Relaxed structures: Pnma PdGe(101) on Im-3m V(111)

2 cells of PdGe(101) on 4 of V(111), with [010] along [1-21]; the film is strained by +3.7% and −1.4% in the plane and −1.3% along its normal. The learned potential PET-MAD placed the film on the substrate, for up to three pairs of terminations. DFT then relaxed up to 6 Å on each side of the interface, with the rest of the substrate held and the rest of the film rigid, and the same atoms of each slab alone.

The interface (24 Ge, 24 Pd and 56 V atoms), relaxed in r2SCAN+rVV10:
104
Lattice="0 7.2968 0 -8.4256 0 0 0 0 38.4" pbc="T T F"
V -8.418 2.427 7.51
V -4.205 2.427 7.51
V -6.311 6.075 7.51
V -2.098 6.075 7.51
V -6.311 3.641 8.295
V -2.098 3.641 8.295
V -8.417 7.29 8.295
V -4.204 7.29 8.295
V -6.313 1.209 8.876
V -2.1 1.209 8.876
V -8.419 4.857 8.876
V -4.207 4.857 8.876
V -8.421 2.43 9.813
V -4.209 2.43 9.813
V -6.315 6.078 9.813
V -2.102 6.078 9.813
V -6.316 3.646 10.69
V -2.103 3.646 10.69
V -8.423 7.295 10.69
V -4.21 7.295 10.69
V -6.318 1.215 11.561
V -2.106 1.215 11.561
V -8.425 4.863 11.561
V -4.212 4.863 11.561
V -4.213 2.432 12.402
V 0 2.432 12.402
V -6.319 6.081 12.402
V -2.106 6.081 12.402
V -4.218 0.012 13.157
V -6.347 3.666 13.212
V -2.083 3.664 13.202
V -0.003 7.292 13.203
V -6.367 1.26 14.036
V -2.08 1.262 14.033
V -4.225 4.857 14.06
V -0.006 4.902 14.082
V -4.226 2.522 14.903
V -6.39 6.095 14.938
V -2.071 6.092 14.934
V -0.003 2.471 14.976
V -4.237 0.058 15.55
V -6.361 3.701 15.821
V -2.071 3.694 15.803
V -0.014 7.291 15.812
V -6.376 1.27 16.589
V -2.079 1.277 16.558
V -4.22 4.848 16.564
V -0.014 4.901 16.711
V -8.42 2.435 17.519
V -4.213 2.526 17.472
V -6.41 6.08 17.604
V -2.098 6.089 17.553
V -4.235 0.06 17.748
V -6.361 3.604 18.411
V -2.031 3.722 18.421
V -0.058 7.204 18.463
Ge -6.23 1.134 19.117
Ge -2.234 1.25 19.085
Ge -4.39 5.037 19.058
Pd -8.254 4.831 19.461
Pd -0.052 2.04 20.098
Pd -4.1 2.808 20.073
Ge -2.129 5.657 20.176
Pd -4.211 7.262 20.291
Pd -6.013 5.37 21.506
Ge -7.748 7.144 21.457
Pd -1.812 3.638 21.613
Pd -1.743 0.216 21.677
Pd -6.069 1.691 21.71
Ge -7.705 3.645 21.827
Ge -4.301 3.612 22.432
Ge -4.29 0.043 22.676
Ge -2.077 5.524 23.319
Ge -2.086 1.91 23.413
Ge -7.094 1.835 24.036
Ge -7.041 5.502 23.975
Pd -0.41 3.715 24.21
Pd -4.58 5.426 24.195
Pd -0.392 7.292 24.211
Pd -4.612 1.903 24.284
Pd -6.357 0.02 25.791
Pd -2.109 1.847 25.83
Pd -6.357 3.668 25.791
Pd -2.109 5.495 25.83
Ge -3.868 0.023 25.962
Ge -3.868 3.671 25.962
Ge -0.402 0.024 26.677
Ge -0.402 3.672 26.677
Ge -6.652 1.846 27.547
Ge -6.652 5.495 27.547
Pd -4.987 0.026 28.315
Ge -3.172 1.849 28.28
Pd -4.987 3.674 28.315
Ge -3.172 5.497 28.28
Pd -0.665 1.849 28.406
Pd -0.665 5.498 28.406
Pd -2.502 0.024 29.822
Pd -2.502 3.672 29.822
Pd -6.613 1.846 29.983
Pd -6.613 5.495 29.983
Ge -8.409 0.021 30.195
Ge -8.409 3.669 30.195
Ge -4.887 0.016 30.783
Ge -4.887 3.664 30.783

The strained slab of Pnma PdGe(101) alone (24 Ge and 24 Pd atoms), relaxed in r2SCAN+rVV10:
48
Lattice="0 7.2968 0 -8.4256 0 0 0 0 25.6" pbc="T T F"
Ge -6.154 1.845 7.048
Ge -6.154 5.493 7.048
Ge -2.638 1.849 7.626
Ge -2.638 5.497 7.626
Pd -4.438 0.025 7.838
Pd -4.438 3.673 7.838
Pd -0.132 1.85 7.933
Pd -0.132 5.498 7.933
Pd -1.934 0.025 9.377
Pd -1.934 3.674 9.377
Ge -7.869 0.026 9.482
Pd -6.071 1.851 9.526
Ge -7.869 3.674 9.482
Pd -6.071 5.499 9.526
Ge -4.368 0.026 10.286
Ge -4.368 3.675 10.286
Ge -2.184 1.85 11.132
Ge -2.184 5.498 11.132
Ge -7.165 1.85 11.859
Ge -7.165 5.498 11.859
Pd -0.5 0.026 11.991
Pd -4.668 1.85 12.027
Pd -0.5 3.674 11.991
Pd -4.668 5.499 12.027
Pd -6.461 0.024 13.576
Pd -2.212 1.851 13.615
Pd -6.461 3.673 13.576
Pd -2.212 5.499 13.615
Ge -3.971 0.027 13.747
Ge -3.971 3.675 13.747
Ge -0.506 0.028 14.462
Ge -0.506 3.676 14.462
Ge -6.756 1.85 15.332
Ge -6.756 5.499 15.332
Pd -5.09 0.03 16.1
Ge -3.276 1.853 16.065
Pd -5.09 3.678 16.1
Ge -3.276 5.502 16.065
Pd -0.768 1.854 16.191
Pd -0.768 5.502 16.191
Pd -2.606 0.028 17.608
Pd -2.606 3.676 17.608
Pd -6.717 1.85 17.769
Pd -6.717 5.499 17.769
Ge -0.087 0.025 17.98
Ge -0.087 3.673 17.98
Ge -4.99 0.02 18.568
Ge -4.99 3.668 18.568

The interface (24 Ge, 24 Pd and 56 V atoms), relaxed in r2SCAN+rVV10:
104
Lattice="0 7.2968 0 -8.4256 0 0 0 0 38.4" pbc="T T F"
V -8.418 2.427 7.677
V -4.205 2.427 7.677
V -6.311 6.075 7.677
V -2.098 6.075 7.677
V -6.311 3.641 8.463
V -2.098 3.641 8.463
V -8.417 7.29 8.463
V -4.204 7.29 8.463
V -6.313 1.209 9.043
V -2.1 1.209 9.043
V -8.419 4.857 9.043
V -4.207 4.857 9.043
V -8.421 2.43 9.98
V -4.209 2.43 9.98
V -6.315 6.078 9.98
V -2.102 6.078 9.98
V -6.316 3.646 10.858
V -2.103 3.646 10.858
V -8.423 7.295 10.858
V -4.21 7.295 10.858
V -6.318 1.215 11.728
V -2.106 1.215 11.728
V -8.425 4.863 11.728
V -4.212 4.863 11.728
V -4.213 2.432 12.57
V 0 2.432 12.57
V -6.319 6.081 12.57
V -2.106 6.081 12.57
V -8.406 0.001 13.386
V -4.222 0.003 13.368
V -6.338 3.654 13.398
V -2.083 3.663 13.377
V -6.343 1.243 14.227
V -2.067 1.226 14.19
V -4.229 4.889 14.217
V -8.397 4.889 14.261
V -4.233 2.471 15.047
V -8.398 2.459 15.143
V -6.348 6.085 15.128
V -2.081 6.102 15.086
V -4.244 0.004 15.929
V -2.08 3.704 15.949
V -8.384 0.003 15.987
V -6.352 3.656 16.03
V -2.078 1.248 16.648
V -4.228 4.888 16.723
V -6.356 1.251 16.8
V -8.424 4.85 16.855
V -4.2 2.457 17.483
V -2.11 6.156 17.621
V -6.389 6.073 17.703
V -0.014 2.402 17.791
V -4.206 0.088 18.365
V -2.209 3.735 18.402
V -6.267 3.634 18.6
V -0.011 7.229 18.597
Ge -2.032 1.326 19.133
Pd -6.318 1.089 19.434
Pd -4.251 5.108 19.361
Pd -0.084 4.696 19.546
Pd -4.038 2.425 20.016
Ge -2.037 6.156 20.152
Ge -6.545 6.017 20.365
Ge -8.007 2.448 20.534
Ge -4.716 0.659 21.55
Ge -4.784 4.135 21.601
Ge -1.3 0.618 22.151
Ge -1.301 4.324 22.173
Pd -7.232 0.585 22.279
Pd -7.232 4.333 22.308
Pd -3.2 6.096 22.364
Pd -2.93 2.468 22.483
Pd -0.598 6.125 23.919
Pd -4.786 0.63 24.018
Pd -0.538 2.481 23.956
Pd -4.789 4.298 24.043
Ge -6.521 2.454 24.081
Ge -6.56 6.12 24.127
Ge -3.071 2.475 24.84
Ge -3.071 6.124 24.84
Ge -0.902 0.646 25.708
Ge -0.902 4.295 25.708
Ge -5.864 0.649 26.421
Ge -5.864 4.298 26.421
Pd -7.638 2.474 26.53
Pd -7.638 6.123 26.53
Pd -3.379 0.653 26.577
Pd -3.379 4.302 26.577
Pd -5.171 2.476 28.114
Pd -5.171 6.125 28.114
Pd -0.944 0.648 28.155
Pd -0.944 4.296 28.155
Ge -2.652 2.473 28.353
Ge -2.652 6.121 28.353
Ge -7.592 2.475 29.026
Ge -7.592 6.123 29.026
Ge -5.408 0.651 30.025
Ge -5.408 4.299 30.025
Pd -7.864 0.651 30.591
Pd -3.653 2.477 30.566
Pd -7.864 4.299 30.591
Pd -3.653 6.125 30.566
Ge -1.923 0.653 30.719
Ge -1.923 4.301 30.719

The strained slab of Pnma PdGe(101) alone (24 Ge and 24 Pd atoms), relaxed in r2SCAN+rVV10:
48
Lattice="0 7.2968 0 -8.4256 0 0 0 0 24" pbc="T T F"
Ge -2.052 2.427 6.627
Ge -2.055 6.075 6.622
Pd -0.357 0.599 6.708
Pd -4.529 2.425 6.706
Pd -0.357 4.254 6.708
Pd -4.529 6.073 6.705
Ge -7.01 2.425 7.307
Ge -7.005 6.073 7.311
Ge -4.829 0.601 8.281
Ge -4.829 4.249 8.281
Ge -1.33 0.6 8.98
Ge -1.33 4.248 8.979
Pd -7.269 0.602 9.174
Pd -3.052 2.424 9.158
Pd -7.269 4.246 9.174
Pd -3.052 6.072 9.158
Pd -0.591 2.423 10.729
Pd -0.591 6.071 10.729
Pd -4.749 0.601 10.768
Pd -4.749 4.25 10.768
Ge -6.525 2.425 10.898
Ge -6.525 6.073 10.896
Ge -3.072 2.426 11.602
Ge -3.072 6.075 11.602
Ge -0.903 0.598 12.47
Ge -0.903 4.246 12.47
Ge -5.866 0.6 13.183
Ge -5.866 4.249 13.183
Pd -3.381 0.604 13.339
Pd -7.639 2.425 13.293
Pd -3.381 4.253 13.339
Pd -7.639 6.074 13.293
Pd -0.945 0.599 14.917
Pd -5.173 2.427 14.877
Pd -0.945 4.247 14.917
Pd -5.173 6.076 14.877
Ge -2.654 2.424 15.115
Ge -2.654 6.073 15.115
Ge -7.594 2.426 15.788
Ge -7.594 6.074 15.788
Ge -5.41 0.602 16.787
Ge -5.41 4.25 16.787
Pd -3.654 2.428 17.328
Pd -3.654 6.076 17.328
Pd -7.866 0.602 17.353
Pd -7.866 4.251 17.353
Ge -1.924 0.604 17.482
Ge -1.924 4.253 17.482
